Relaxed structures: P-3m1 SnS2(0001) on R-3c GaF3(0001)

7 cells of SnS2(0001) on 4 of GaF3(0001), with [41-50] along [1-210]; the film is strained by −0.4% and −0.4% in the plane and +0.6% along its normal. The learned potential PET-MAD placed the film on the substrate, for up to three pairs of terminations. DFT then relaxed up to 6 Å on each side of the interface, with the rest of the substrate held and the rest of the film rigid, and the same atoms of each slab alone.

The interface (108 F, 36 Ga, 56 S and 28 Sn atoms), relaxed in r2SCAN+rVV10:
228
Lattice="-9.6583 0 0 4.8291 -8.3643 0 0 0 60.48" pbc="T T F"
F 2.068 -6.608 7.479
F -0.347 -2.426 7.479
Ga 1.887 -6.741 9.181
Ga -0.528 -2.559 9.181
F -0.037 -6.668 9.641
F -2.451 -2.486 9.641
F -3.871 -5.138 9.722
F -6.285 -0.956 9.722
F 3.67 -6.696 9.92
F -0.715 -4.225 9.929
F 1.255 -2.514 9.92
F -3.13 -0.043 9.929
F 1.726 -5.182 10.185
F -0.689 -1 10.185
Ga -4.861 -5.651 11.039
Ga -7.276 -1.469 11.039
Ga 0.027 -5.488 11.078
Ga -2.387 -1.306 11.078
F -4.179 -7.064 12.04
F -6.594 -2.882 12.04
F 0.658 -6.936 12.147
F -1.561 -5.437 12.071
F -1.756 -2.754 12.147
F -3.976 -1.255 12.071
F -6.323 -5.428 12.184
F -3.998 -4.329 12.181
F -8.737 -1.246 12.184
F -6.412 -0.147 12.181
F 0.803 -4.255 12.284
F -1.612 -0.072 12.284
Ga -0.02 -8.357 13.21
Ga -2.435 -4.174 13.21
Ga 4.821 -8.356 13.271
Ga 2.406 -4.174 13.271
F -3.301 -8.225 14.342
F 1.505 -8.222 14.334
F -0.892 -7.105 14.332
F -3.04 -5.587 14.318
F 1.765 -5.579 14.341
F -5.715 -4.043 14.342
F -0.91 -4.04 14.334
F -3.306 -2.922 14.332
F -5.455 -1.405 14.318
F -0.649 -1.397 14.341
F 3.966 -7.07 14.354
F 1.552 -2.888 14.354
Ga -2.415 -6.97 15.44
Ga 2.415 -6.97 15.44
Ga -4.829 -2.788 15.44
Ga 0 -2.788 15.44
F -3.95 -6.843 16.539
F 0.879 -6.843 16.539
F -1.536 -5.704 16.539
F 3.293 -5.704 16.539
F -4.172 -4.182 16.539
F 0.657 -4.182 16.539
F -6.365 -2.66 16.539
F -1.536 -2.66 16.539
F -3.951 -1.522 16.539
F 0.879 -1.522 16.539
F -6.586 0 16.539
F -1.757 0 16.539
Ga -4.829 -5.576 17.638
Ga 0 -5.576 17.638
Ga -7.244 -1.394 17.638
Ga -2.415 -1.394 17.638
F -5.487 -6.97 18.736
F -0.657 -6.97 18.736
F -3.293 -5.449 18.736
F 1.536 -5.449 18.736
F -5.708 -4.31 18.736
F -0.879 -4.31 18.736
F -7.901 -2.788 18.736
F -3.072 -2.788 18.736
F -5.708 -1.266 18.736
F -0.879 -1.266 18.736
F -8.122 -0.128 18.736
F -3.293 -0.128 18.736
Ga -2.415 -4.182 19.835
Ga 2.415 -4.182 19.835
Ga -4.829 0 19.835
Ga 0 0 19.835
F -1.536 -8.237 20.934
F 3.293 -8.237 20.934
F -3.95 -7.098 20.934
F 0.879 -7.098 20.934
F -1.757 -5.576 20.934
F 3.072 -5.576 20.934
F -3.95 -4.054 20.934
F 0.879 -4.054 20.934
F -6.365 -2.916 20.934
F -1.536 -2.916 20.934
F -4.172 -1.394 20.934
F 0.657 -1.394 20.934
Ga -2.415 -6.97 22.033
Ga 2.415 -6.97 22.033
Ga -4.829 -2.788 22.033
Ga 0 -2.788 22.033
F 1.716 -8.357 23.11
F -5.706 -6.823 23.114
F -0.904 -6.807 23.149
F -3.291 -5.721 23.128
F 1.521 -5.705 23.106
F -5.45 -4.182 23.146
F -0.687 -4.173 23.122
F -8.117 -2.64 23.122
F -3.314 -2.628 23.137
F -5.689 -1.542 23.14
F -0.899 -1.515 23.088
F -7.857 -0.007 23.142
Ga -4.809 -5.593 24.245
Ga -0.01 -5.541 24.21
Ga -7.206 -1.409 24.248
Ga -2.427 -1.357 24.197
F 0.897 -4.219 25.198
F -1.749 -2.784 25.219
F -1.518 -0.024 25.163
F -4.127 -7.006 25.346
F 0.672 -6.951 25.252
F -6.384 -5.468 25.291
F -3.881 -4.382 25.314
F -8.788 -1.305 25.281
F -6.273 -0.199 25.32
F -6.557 -2.806 25.398
F -1.466 -5.456 25.47
F -3.864 -1.27 25.482
Ga 0.129 -8.267 26.444
Ga 2.358 -4.21 26.401
Ga -2.31 -4.081 26.426
Ga -0.047 -0.043 26.358
F -1.168 -1.372 27.219
F 1.278 -5.551 27.313
F -0.731 -3.826 27.449
F 1.707 -8 27.474
F -5.501 -7.12 27.527
F 1.698 -2.97 27.625
F -0.911 -8.093 27.806
F -6.185 -4.773 27.782
F -3.351 -3.856 27.784
F -8.611 -0.627 27.76
Ga 2.588 -6.476 28.244
Ga 0.097 -2.283 28.234
F 2.564 -6.636 29.947
F -0.247 -2.333 29.909
S -4.693 -1.47 32.248
S -1.245 -0.276 32.244
S -2.617 -7.452 32.255
S 0.796 -6.238 32.279
S -5.381 -5.056 32.255
S -1.94 -3.877 32.251
S -8.11 -2.678 32.266
Sn 1.514 -8.243 33.716
Sn -4.689 -7.053 33.714
Sn -1.248 -5.853 33.746
Sn 2.209 -4.66 33.743
Sn -4.002 -3.465 33.72
Sn -0.553 -2.271 33.699
Sn -6.756 -1.076 33.735
S -0.551 -7.853 35.201
S 2.899 -6.657 35.189
S -3.319 -5.458 35.194
S 0.133 -4.245 35.198
S -6.059 -3.067 35.203
S -2.62 -1.87 35.178
S -8.835 -0.681 35.183
S -2.616 -7.448 38.235
S 0.833 -6.253 38.235
S -5.375 -5.058 38.235
S -1.926 -3.863 38.235
S 1.523 -2.668 38.235
S -4.686 -1.473 38.235
S -1.236 -0.278 38.235
Sn 1.522 -8.245 39.705
Sn -4.687 -7.051 39.705
Sn -1.238 -5.856 39.705
Sn 2.212 -4.661 39.705
Sn -3.997 -3.466 39.705
Sn -0.548 -2.271 39.705
Sn -6.757 -1.076 39.705
S -0.548 -7.848 41.173
S 2.901 -6.653 41.173
S -3.308 -5.458 41.173
S 0.142 -4.263 41.173
S -6.067 -3.068 41.173
S -2.618 -1.873 41.173
S -8.827 -0.678 41.173
S -2.616 -7.448 44.198
S 0.833 -6.253 44.198
S -5.375 -5.058 44.198
S -1.926 -3.863 44.198
S 1.523 -2.668 44.198
S -4.686 -1.473 44.198
S -1.236 -0.278 44.198
Sn 1.522 -8.245 45.669
Sn -4.687 -7.051 45.669
Sn -1.238 -5.856 45.669
Sn 2.212 -4.661 45.669
Sn -3.997 -3.466 45.669
Sn -0.548 -2.271 45.669
Sn -6.757 -1.076 45.669
S -0.548 -7.848 47.137
S 2.901 -6.653 47.137
S -3.308 -5.458 47.137
S 0.142 -4.263 47.137
S -6.067 -3.068 47.137
S -2.618 -1.873 47.137
S -8.827 -0.678 47.137
S -2.617 -7.449 50.148
S 0.832 -6.254 50.148
S -5.377 -5.059 50.148
S -1.927 -3.864 50.148
S 1.522 -2.669 50.148
S -4.687 -1.474 50.148
S -1.237 -0.279 50.148
Sn 1.522 -8.244 51.617
Sn -4.687 -7.049 51.617
Sn -1.238 -5.854 51.617
Sn 2.212 -4.659 51.617
Sn -3.997 -3.464 51.617
Sn -0.548 -2.269 51.617
Sn -6.757 -1.075 51.617
S -0.548 -7.847 53.085
S 2.901 -6.652 53.085
S -3.307 -5.457 53.085
S 0.142 -4.262 53.085
S -6.067 -3.067 53.085
S -2.618 -1.873 53.085
S -8.826 -0.678 53.085

The strained slab of P-3m1 SnS2(0001) alone (56 S and 28 Sn atoms), relaxed in r2SCAN+rVV10:
84
Lattice="-9.6583 0 0 4.8291 -8.3643 0 0 0 34.56" pbc="T T F"
S -2.616 -7.447 6.883
S 0.833 -6.252 6.883
S -5.376 -5.058 6.883
S -1.926 -3.863 6.883
S 1.523 -2.668 6.883
S -4.686 -1.473 6.883
S -1.236 -0.278 6.883
Sn 1.524 -8.243 8.352
Sn -4.685 -7.048 8.352
Sn -1.236 -5.853 8.352
Sn 2.214 -4.659 8.352
Sn -3.995 -3.464 8.352
Sn -0.546 -2.269 8.352
Sn -6.755 -1.074 8.352
S -0.547 -7.846 9.82
S 2.903 -6.651 9.82
S -3.306 -5.456 9.82
S 0.143 -4.261 9.82
S -6.066 -3.067 9.82
S -2.616 -1.872 9.82
S -8.825 -0.677 9.82
S -2.618 -7.448 12.827
S 0.831 -6.253 12.827
S -5.377 -5.058 12.827
S -1.928 -3.864 12.827
S 1.521 -2.669 12.827
S -4.688 -1.474 12.827
S -1.238 -0.279 12.827
Sn 1.52 -8.246 14.297
Sn -4.689 -7.051 14.297
Sn -1.24 -5.856 14.297
Sn 2.21 -4.661 14.297
Sn -3.999 -3.466 14.297
Sn -0.55 -2.271 14.297
Sn -6.759 -1.076 14.297
S -0.55 -7.848 15.765
S 2.899 -6.654 15.765
S -3.31 -5.459 15.765
S 0.14 -4.264 15.765
S -6.069 -3.069 15.765
S -2.62 -1.874 15.765
S -8.829 -0.679 15.765
S -2.618 -7.448 18.79
S 0.831 -6.253 18.79
S -5.377 -5.058 18.79
S -1.928 -3.864 18.79
S 1.521 -2.669 18.79
S -4.688 -1.474 18.79
S -1.238 -0.279 18.79
Sn 1.52 -8.246 20.26
Sn -4.689 -7.051 20.26
Sn -1.24 -5.856 20.26
Sn 2.21 -4.661 20.26
Sn -3.999 -3.466 20.26
Sn -0.55 -2.271 20.26
Sn -6.759 -1.076 20.26
S -0.55 -7.848 21.729
S 2.899 -6.654 21.729
S -3.31 -5.459 21.729
S 0.14 -4.264 21.729
S -6.069 -3.069 21.729
S -2.62 -1.874 21.729
S -8.829 -0.679 21.729
S -2.619 -7.449 24.74
S 0.83 -6.254 24.74
S -5.379 -5.059 24.74
S -1.929 -3.865 24.74
S 1.52 -2.67 24.74
S -4.689 -1.475 24.74
S -1.24 -0.28 24.74
Sn 1.52 -8.244 26.208
Sn -4.689 -7.05 26.208
Sn -1.24 -5.855 26.208
Sn 2.209 -4.66 26.208
Sn -3.999 -3.465 26.208
Sn -0.55 -2.27 26.208
Sn -6.759 -1.075 26.208
S -0.55 -7.848 27.677
S 2.899 -6.653 27.677
S -3.31 -5.458 27.677
S 0.14 -4.263 27.677
S -6.069 -3.068 27.677
S -2.62 -1.873 27.677
S -8.828 -0.678 27.677

The interface (108 F, 36 Ga, 56 S and 28 Sn atoms), relaxed in r2SCAN+rVV10:
228
Lattice="-9.6583 0 0 4.8291 -8.3643 0 0 0 57.6" pbc="T T F"
F 2.479 -6.597 6.976
F 0.064 -2.415 6.976
F -1.402 -7.274 7.184
F -3.817 -3.092 7.184
F -4.212 -7.075 7.568
F -6.627 -2.893 7.568
Ga -2.645 -7.053 8.367
Ga -5.06 -2.871 8.367
Ga 2.52 -6.931 8.639
Ga 0.105 -2.749 8.639
F -0.621 -4.233 9.418
F -3.035 -0.051 9.418
F 1.489 -5.698 9.534
F -5.48 -4.319 9.528
F -0.926 -1.516 9.534
F -7.895 -0.137 9.528
F -0.976 -6.828 9.636
F -3.242 -5.717 9.616
F -3.391 -2.646 9.636
F -5.657 -1.535 9.616
F 3.972 -6.907 9.715
F 1.558 -2.725 9.715
Ga -4.754 -5.56 10.715
Ga -0.062 -5.63 10.664
Ga -7.169 -1.378 10.715
Ga -2.477 -1.447 10.664
F 0.876 -4.367 11.742
F -1.539 -0.184 11.742
F -4.156 -6.976 11.805
F 0.671 -6.984 11.77
F -6.333 -5.432 11.78
F -1.544 -5.421 11.795
F -3.943 -4.28 11.803
F -6.571 -2.794 11.805
F -1.744 -2.802 11.77
F -8.748 -1.25 11.78
F -3.959 -1.239 11.795
F -6.358 -0.098 11.803
Ga 0.004 -8.352 12.898
Ga -2.41 -4.17 12.898
Ga 2.405 -4.194 12.875
Ga -0.009 -0.012 12.875
F -3.293 -8.237 13.978
F 1.536 -8.237 13.978
F -0.879 -7.098 13.978
F 3.951 -7.098 13.978
F -3.072 -5.576 13.978
F 1.757 -5.576 13.978
F -5.708 -4.054 13.978
F -0.879 -4.054 13.978
F -3.293 -2.916 13.978
F 1.536 -2.916 13.978
F -5.487 -1.394 13.978
F -0.657 -1.394 13.978
Ga -2.415 -6.97 15.077
Ga 2.415 -6.97 15.077
Ga -4.829 -2.788 15.077
Ga 0 -2.788 15.077
F -3.95 -6.843 16.176
F 0.879 -6.843 16.176
F -1.536 -5.704 16.176
F 3.293 -5.704 16.176
F -4.172 -4.182 16.176
F 0.657 -4.182 16.176
F -6.365 -2.66 16.176
F -1.536 -2.66 16.176
F -3.951 -1.522 16.176
F 0.879 -1.522 16.176
F -6.586 0 16.176
F -1.757 0 16.176
Ga -4.829 -5.576 17.274
Ga 0 -5.576 17.274
Ga -7.244 -1.394 17.274
Ga -2.415 -1.394 17.274
F -5.487 -6.97 18.373
F -0.657 -6.97 18.373
F -3.293 -5.449 18.373
F 1.536 -5.449 18.373
F -5.708 -4.31 18.373
F -0.879 -4.31 18.373
F -7.901 -2.788 18.373
F -3.072 -2.788 18.373
F -5.708 -1.266 18.373
F -0.879 -1.266 18.373
F -8.122 -0.128 18.373
F -3.293 -0.128 18.373
Ga -2.415 -4.182 19.472
Ga 2.415 -4.182 19.472
Ga -4.829 0 19.472
Ga 0 0 19.472
F -1.536 -8.237 20.571
F 3.293 -8.237 20.571
F -3.95 -7.098 20.571
F 0.879 -7.098 20.571
F -1.757 -5.576 20.571
F 3.072 -5.576 20.571
F -3.95 -4.054 20.571
F 0.879 -4.054 20.571
F -6.365 -2.916 20.571
F -1.536 -2.916 20.571
F -4.172 -1.394 20.571
F 0.657 -1.394 20.571
Ga 2.415 -6.974 21.649
Ga -0.002 -2.794 21.648
Ga -2.419 -6.959 21.679
Ga -4.819 -2.786 21.676
F 3.935 -6.847 22.747
F 1.547 -5.694 22.72
F 1.543 -2.709 22.725
F -5.722 -1.526 22.745
F -0.871 -1.521 22.716
F -7.919 -0.011 22.728
F 1.722 -8.341 22.763
F -0.875 -6.789 22.781
F -3.334 -5.762 22.831
F -5.455 -4.178 22.774
F -0.676 -4.165 22.776
F -3.292 -2.593 22.807
Ga 0.07 -5.529 23.845
Ga -7.296 -1.422 23.806
Ga -4.924 -5.609 23.909
Ga -2.35 -1.313 23.859
F -6.397 -0.052 24.8
F -1.456 -0.076 24.847
F -6.481 -5.38 24.904
F -3.955 -4.285 24.94
F 0.924 -4.338 24.943
F -8.823 -1.327 24.874
F 0.692 -6.938 25.007
F -1.47 -5.505 25.002
F -1.718 -2.739 24.989
F -6.525 -2.641 24.992
F -4.296 -6.879 25.117
F -3.885 -1.287 25.057
Ga -4.922 -0.003 25.843
Ga -2.403 -4.185 25.863
Ga -7.128 -4.017 26.16
Ga -9.473 -0.103 26.175
F -3.089 -8.245 26.968
F -5.656 -4.261 27.086
F 1.314 -3.309 27.19
F -1.053 -0.609 27.277
F -0.149 -8.331 27.532
F -2.199 -4.267 27.541
S -4.64 -7.486 29.877
S -1.193 -6.31 29.87
S 2.26 -5.133 29.875
S -3.96 -3.907 29.907
S -0.51 -2.727 29.881
S -6.706 -1.542 29.863
S -3.23 -0.348 29.9
Sn -0.495 -8.308 31.326
Sn 0.191 -4.72 31.333
Sn -8.775 -1.136 31.324
Sn 2.955 -7.108 31.364
Sn -3.26 -5.91 31.352
Sn -6.019 -3.518 31.351
Sn -2.562 -2.33 31.379
S -2.565 -7.912 32.797
S 0.873 -6.71 32.807
S -5.331 -5.511 32.823
S -1.871 -4.33 32.824
S 1.569 -3.126 32.803
S -4.644 -1.917 32.822
S -1.166 -0.732 32.824
S -4.628 -7.509 35.849
S -1.179 -6.314 35.849
S 2.271 -5.119 35.849
S -3.938 -3.924 35.849
S -0.489 -2.729 35.849
S -6.698 -1.534 35.849
S -3.248 -0.339 35.849
Sn -0.49 -8.306 37.319
Sn 2.959 -7.111 37.319
Sn -3.25 -5.917 37.319
Sn 0.2 -4.722 37.319
Sn -6.009 -3.527 37.319
Sn -2.56 -2.332 37.319
Sn -8.769 -1.137 37.319
S -2.56 -7.909 38.787
S 0.889 -6.714 38.787
S -5.32 -5.519 38.787
S -1.87 -4.324 38.787
S 1.579 -3.129 38.787
S -4.63 -1.934 38.787
S -1.181 -0.74 38.787
S -4.628 -7.509 41.812
S -1.179 -6.314 41.812
S 2.271 -5.119 41.812
S -3.938 -3.924 41.812
S -0.489 -2.729 41.812
S -6.698 -1.534 41.812
S -3.248 -0.339 41.812
Sn -0.49 -8.306 43.283
Sn 2.959 -7.111 43.283
Sn -3.25 -5.917 43.283
Sn 0.2 -4.722 43.283
Sn -6.009 -3.527 43.283
Sn -2.56 -2.332 43.283
Sn -8.769 -1.137 43.283
S -2.56 -7.909 44.751
S 0.889 -6.714 44.751
S -5.32 -5.519 44.751
S -1.87 -4.324 44.751
S 1.579 -3.129 44.751
S -4.63 -1.934 44.751
S -1.181 -0.74 44.751
S -4.629 -7.51 47.762
S -1.18 -6.315 47.762
S 2.269 -5.12 47.762
S -3.939 -3.925 47.762
S -0.49 -2.73 47.762
S -6.699 -1.535 47.762
S -3.25 -0.34 47.762
Sn -0.491 -8.305 49.23
Sn 2.959 -7.11 49.23
Sn -3.25 -5.915 49.23
Sn 0.199 -4.72 49.23
Sn -6.01 -3.525 49.23
Sn -2.56 -2.33 49.23
Sn -8.769 -1.135 49.23
S -2.56 -7.908 50.699
S 0.889 -6.713 50.699
S -5.32 -5.518 50.699
S -1.87 -4.323 50.699
S 1.579 -3.128 50.699
S -4.63 -1.933 50.699
S -1.18 -0.739 50.699
